Relaxed structures from a DFT study of benzotriazole adsorbed on bare Ru(0001)

They can include metastable forms and reference structures, such as a clean host or a free molecule. Learned potentials proposed many of the starting structures, and made any amorphous part.

A slab (C6H5N3Ru64), relaxed in r2SCAN+rVV10 with the first 32 atoms held:
78
Lattice="10.788 0 0 -5.394 9.3427 0 0 0 27" pbc="T T F"
Ru 0 1.557 5
Ru 2.697 1.557 5
Ru 5.394 1.557 5
Ru 8.091 1.557 5
Ru -1.349 3.893 5
Ru 1.349 3.893 5
Ru 4.045 3.893 5
Ru 6.743 3.893 5
Ru -2.697 6.229 5
Ru 0 6.229 5
Ru 2.697 6.229 5
Ru 5.394 6.229 5
Ru -4.045 8.564 5
Ru -1.349 8.564 5
Ru 1.349 8.564 5
Ru 4.045 8.564 5
Ru 1.349 0.779 7.126
Ru 4.045 0.779 7.126
Ru 6.743 0.779 7.126
Ru 9.44 0.779 7.126
Ru 0 3.114 7.126
Ru 2.697 3.114 7.126
Ru 5.394 3.114 7.126
Ru 8.091 3.114 7.126
Ru -1.349 5.45 7.126
Ru 1.349 5.45 7.126
Ru 4.045 5.45 7.126
Ru 6.743 5.45 7.126
Ru -2.697 7.786 7.126
Ru 0 7.786 7.126
Ru 2.697 7.786 7.126
Ru 5.394 7.786 7.126
Ru 0.011 1.529 9.223
Ru 8.098 1.558 9.248
Ru -1.364 3.907 9.227
Ru 1.367 3.901 9.208
Ru 2.712 6.232 9.242
Ru 1.363 8.558 9.237
Ru 5.396 1.55 9.254
Ru 2.7 1.552 9.269
Ru 4.056 3.893 9.251
Ru 6.751 3.891 9.252
Ru -2.677 6.221 9.271
Ru 0.009 6.225 9.251
Ru 5.415 6.227 9.271
Ru -4.035 8.564 9.251
Ru -1.34 8.56 9.251
Ru 4.057 8.564 9.251
Ru -0.03 3.11 11.201
Ru 4.088 0.756 11.298
Ru 6.708 0.756 11.285
Ru 5.402 3.104 11.289
Ru 8.03 3.103 11.312
Ru 2.729 3.155 11.324
Ru 6.755 5.438 11.301
Ru 1.387 5.47 11.32
Ru 4.09 5.477 11.285
Ru 5.403 7.75 11.306
Ru -2.668 7.765 11.292
Ru 0.004 7.812 11.295
Ru 2.687 7.772 11.286
Ru 1.386 0.748 11.382
Ru 9.401 0.764 11.358
Ru -1.342 5.462 11.361
N -0.093 4.402 13.216
C 9.405 2.201 13.315
C -0.191 3.024 13.326
N 1.21 4.786 13.342
C 1.109 2.449 13.391
N 2.024 3.52 13.381
C 0.149 0.235 13.514
C 9.609 0.788 13.52
C 1.338 1.048 13.545
H 8.462 2.653 13.636
H 5.646 8.538 13.82
H 8.807 0.195 13.943
H 2.253 0.672 13.984
H 2.724 3.575 14.115

A slab (C6H5N3Ru64), relaxed in rev-vdW-DF2 with the first 32 atoms held:
78
Lattice="10.8452 0 0 -5.4226 9.3922 0 0 0 27.1431" pbc="T T F"
Ru 0 1.565 5.026
Ru 2.711 1.565 5.026
Ru 5.423 1.565 5.026
Ru 8.134 1.565 5.026
Ru -1.356 3.914 5.026
Ru 1.356 3.914 5.026
Ru 4.066 3.914 5.026
Ru 6.779 3.914 5.026
Ru -2.711 6.262 5.026
Ru 0 6.262 5.026
Ru 2.711 6.262 5.026
Ru 5.423 6.262 5.026
Ru -4.066 8.609 5.026
Ru -1.356 8.609 5.026
Ru 1.356 8.609 5.026
Ru 4.066 8.609 5.026
Ru 1.356 0.783 7.164
Ru 4.066 0.783 7.164
Ru 6.779 0.783 7.164
Ru 9.49 0.783 7.164
Ru 0 3.131 7.164
Ru 2.711 3.131 7.164
Ru 5.423 3.131 7.164
Ru 8.134 3.131 7.164
Ru -1.356 5.479 7.164
Ru 1.356 5.479 7.164
Ru 4.066 5.479 7.164
Ru 6.779 5.479 7.164
Ru -2.711 7.827 7.164
Ru 0 7.827 7.164
Ru 2.711 7.827 7.164
Ru 5.423 7.827 7.164
Ru 0.004 1.542 9.254
Ru 2.714 1.56 9.315
Ru 5.429 1.56 9.298
Ru 8.135 1.565 9.303
Ru -1.382 3.926 9.276
Ru 1.388 3.921 9.265
Ru 4.079 3.901 9.293
Ru 6.798 3.906 9.31
Ru 5.442 6.25 9.316
Ru -2.7 6.253 9.287
Ru 0.005 6.26 9.29
Ru 2.733 6.259 9.287
Ru -4.056 8.604 9.308
Ru -1.349 8.603 9.306
Ru 1.37 8.597 9.287
Ru 4.077 8.59 9.28
Ru 0.019 3.167 11.261
Ru 4.115 5.493 11.349
Ru 2.73 7.841 11.341
Ru 5.432 7.779 11.35
Ru 9.476 0.738 11.352
Ru 1.325 0.762 11.405
Ru 4.091 0.767 11.366
Ru 6.74 0.753 11.356
Ru 2.715 3.13 11.402
Ru 5.444 3.123 11.358
Ru -1.314 5.498 11.427
Ru 1.409 5.522 11.409
Ru 6.787 5.476 11.362
Ru -2.694 7.818 11.36
Ru -0.007 7.856 11.352
Ru 8.102 3.076 11.462
N 9.359 2.543 13.256
N 9.835 1.257 13.367
N 0.498 1.351 13.433
C 0.796 2.748 13.419
C -0.442 3.451 13.391
C 2.094 3.386 13.508
C -0.579 4.907 13.451
C 1.975 4.857 13.556
C 0.735 5.564 13.564
H 2.859 5.399 13.905
H 0.743 6.59 13.94
H 2.874 2.922 14.12
H -1.387 5.294 14.087
H 0.83 0.804 14.239

A slab (C6H5N3Ru64), relaxed in vdW-DF2 with the first 32 atoms held:
78
Lattice="11.1785 0 0 -5.5893 9.6809 0 0 0 27.9774" pbc="T T F"
Ru 0 1.613 5.181
Ru 2.795 1.613 5.181
Ru 5.589 1.613 5.181
Ru 8.384 1.613 5.181
Ru -1.398 4.034 5.181
Ru 1.398 4.034 5.181
Ru 4.191 4.034 5.181
Ru 6.987 4.034 5.181
Ru -2.795 6.455 5.181
Ru 0 6.455 5.181
Ru 2.795 6.455 5.181
Ru 5.589 6.455 5.181
Ru -4.191 8.874 5.181
Ru -1.398 8.874 5.181
Ru 1.398 8.874 5.181
Ru 4.191 8.874 5.181
Ru 1.398 0.807 7.384
Ru 4.191 0.807 7.384
Ru 6.987 0.807 7.384
Ru 9.782 0.807 7.384
Ru 0 3.227 7.384
Ru 2.795 3.227 7.384
Ru 5.589 3.227 7.384
Ru 8.384 3.227 7.384
Ru -1.398 5.647 7.384
Ru 1.398 5.647 7.384
Ru 4.191 5.647 7.384
Ru 6.987 5.647 7.384
Ru -2.795 8.068 7.384
Ru 0 8.068 7.384
Ru 2.795 8.068 7.384
Ru 5.589 8.068 7.384
Ru 0.003 1.583 9.538
Ru 1.437 4.048 9.549
Ru 2.795 1.613 9.609
Ru 5.594 1.609 9.583
Ru 8.384 1.611 9.59
Ru 4.197 4.018 9.582
Ru 7.007 4.026 9.599
Ru -1.432 4.053 9.562
Ru -2.78 6.445 9.573
Ru 5.609 6.442 9.597
Ru 0.006 6.454 9.586
Ru 2.816 6.451 9.576
Ru -4.181 8.873 9.595
Ru -1.394 8.868 9.587
Ru 1.411 8.864 9.57
Ru 4.202 8.858 9.565
Ru 0.011 3.265 11.569
Ru 1.372 0.781 11.748
Ru 4.218 0.791 11.713
Ru 6.944 0.777 11.701
Ru 9.76 0.754 11.711
Ru 5.604 3.218 11.703
Ru 6.992 5.646 11.707
Ru 4.253 5.662 11.689
Ru 5.598 8.016 11.692
Ru -2.777 8.056 11.705
Ru -0.012 8.11 11.694
Ru 2.811 8.081 11.685
Ru 2.792 3.229 11.766
Ru 8.334 3.176 11.8
Ru -1.357 5.667 11.786
Ru 1.451 5.702 11.755
N 9.662 2.614 13.73
N 10.126 1.325 13.805
C -0.466 3.519 13.841
N 0.506 1.427 13.881
C 0.779 2.83 13.917
C -0.59 4.981 13.901
C 2.054 3.496 13.999
C 1.939 4.958 14.1
C 0.706 5.647 14.08
H 2.821 5.501 14.412
H 0.695 6.679 14.403
H 2.88 3.012 14.508
H -1.434 5.377 14.463
H 0.826 0.867 14.673
